Relaxed structures from a DFT study of a free-standing (110) film of 8 cation layers cut from monoclinic (P21/c) HfO2; with 1 × (O added as a peroxide) on each face per 38 Å² cell

They can include metastable forms, forms that only their symmetry keeps from distorting, and reference structures, such as a clean host or a free molecule. Many lattices were held, and may come from another functional. Learned potentials proposed many of the starting structures, and made any amorphous part.

A film (16 Hf and 34 O atoms), relaxed in r2SCAN+rVV10:
50
Lattice="5.2489 0 0 -0.8223 7.2154 0 0 0 27.7" pbc="T T F"
O 2.774 2.856 7.003
O 2.809 1.393 7.202
O 0.099 2.183 7.526
O -0.075 6.01 7.534
Hf 4.381 4.056 7.78
Hf 4.613 0.325 7.921
O 2.75 5.707 7.902
Hf 1.817 2.293 8.95
O 0.799 4.056 8.977
Hf 1.226 6.015 9.212
O 3.514 3.464 9.412
O 0.722 0.504 9.48
O 3.348 0.541 9.551
O -0.324 5.504 10.968
O 2.322 5.571 10.96
O 1.886 2.639 11.06
Hf 4.558 0.041 11.242
Hf 3.624 3.843 11.424
O 4.53 2.043 11.679
O 1.04 0.317 12.403
Hf 1.075 5.715 12.688
Hf 1.022 2.313 12.859
O 2.836 6.906 13.013
O -0.207 4.071 13.115
O 2.418 4.003 13.165
O 2.298 1.852 14.535
O 4.923 1.784 14.586
O 1.058 6.165 14.688
Hf 3.695 3.542 14.841
Hf 3.642 0.139 15.012
O 3.676 5.538 15.297
O 0.186 3.812 16.021
Hf 1.092 2.012 16.276
Hf 0.158 5.815 16.459
O 2.831 3.217 16.64
O 2.394 0.284 16.74
O 5.04 0.351 16.733
O 1.369 5.314 18.15
O 3.995 5.351 18.221
O 1.202 2.392 18.288
Hf 2.667 7.055 18.489
O 3.916 1.8 18.724
Hf 2.898 3.563 18.751
O 1.965 0.149 19.797
Hf 0.103 5.531 19.78
Hf 0.334 1.799 19.92
O 4.616 3.672 20.174
O 3.968 7.061 20.167
O 1.906 4.462 20.499
O 1.942 3 20.697

A film (16 Hf and 34 O atoms), relaxed in r2SCAN+rVV10:
50
Lattice="5.2489 0 0 -0.8223 7.2154 0 0 0 27.8" pbc="T T F"
O 2.752 4.684 7.019
O 0.52 2.019 7.498
O 3.284 1.953 7.479
Hf 4.501 3.745 7.757
O -0.284 5.875 7.785
O 2.47 5.913 7.75
Hf 4.61 0.394 7.985
Hf 1.947 2.228 9.035
O 0.877 3.969 9.046
Hf 1.073 5.949 9.35
O 3.558 3.556 9.461
O 3.289 0.442 9.586
O 0.674 0.517 9.597
O -0.309 5.497 11.041
O 2.321 5.55 11.052
O 1.972 2.578 11.162
Hf 4.547 0.026 11.312
Hf 3.639 3.828 11.491
O 4.571 2.032 11.717
O 1.022 0.288 12.499
Hf 1.092 5.703 12.785
Hf 1.04 2.292 12.93
O 2.832 6.915 13.093
O 2.433 3.992 13.249
O -0.191 4.051 13.18
O 2.309 1.839 14.617
O 4.934 1.777 14.665
O 1.081 6.146 14.781
Hf 3.707 3.533 14.92
Hf 3.655 0.132 15.098
O 3.698 5.532 15.369
O 0.196 3.803 16.104
Hf 1.103 2.005 16.356
Hf 0.169 5.805 16.545
O 2.841 3.211 16.719
O 2.407 0.276 16.825
O 5.053 0.342 16.815
O 1.379 5.304 18.237
O 4.005 5.343 18.305
O 1.213 2.384 18.37
Hf 2.677 7.047 18.575
O 3.928 1.792 18.806
Hf 2.908 3.555 18.834
O 1.976 0.14 19.882
Hf 0.112 5.521 19.867
Hf 0.345 1.791 20.003
O 4.627 3.663 20.26
O 3.978 7.053 20.252
O 1.917 4.454 20.585
O 1.952 2.99 20.781

A film (16 Hf and 34 O atoms), relaxed in r2SCAN+rVV10:
50
Lattice="5.2489 0 0 -0.8223 7.2154 0 0 0 27.8" pbc="T T F"
O 2.753 4.679 6.984
O 3.285 1.948 7.448
O 0.521 2.015 7.467
Hf 4.5 3.74 7.725
O 2.471 5.909 7.714
O -0.284 5.868 7.753
Hf 4.612 0.388 7.951
Hf 1.949 2.223 9.005
O 0.876 3.962 9.017
Hf 1.076 5.943 9.316
O 3.556 3.554 9.429
O 3.291 0.436 9.552
O 0.677 0.511 9.565
O -0.309 5.494 11.008
O 2.321 5.544 11.018
O 1.979 2.565 11.135
Hf 4.548 0.023 11.277
Hf 3.642 3.823 11.461
O 4.58 2.031 11.677
O 1.006 0.28 12.485
Hf 1.09 5.698 12.749
Hf 1.041 2.289 12.902
O 2.814 6.931 13.048
O -0.188 4.045 13.15
O 2.437 3.994 13.216
O 2.305 1.84 14.584
O 4.93 1.788 14.65
O 1.105 6.118 14.752
Hf 3.7 3.545 14.898
Hf 3.651 0.135 15.051
O 3.736 5.554 15.315
O 0.162 3.802 16.123
Hf 1.1 2.011 16.339
Hf 0.194 5.81 16.523
O 2.763 3.268 16.665
O 2.421 0.29 16.781
O 5.051 0.34 16.791
O 4.066 5.322 18.235
O 1.452 5.397 18.248
O 1.187 2.279 18.371
Hf 2.844 7.105 18.484
O 3.866 1.87 18.783
Hf 2.794 3.61 18.795
Hf 0.131 5.444 19.848
O 4.204 7.18 20.046
Hf 0.242 2.093 20.075
O 1.45 7.139 20.085
O 4.222 3.818 20.333
O 1.458 3.885 20.351
O 1.99 1.153 20.816
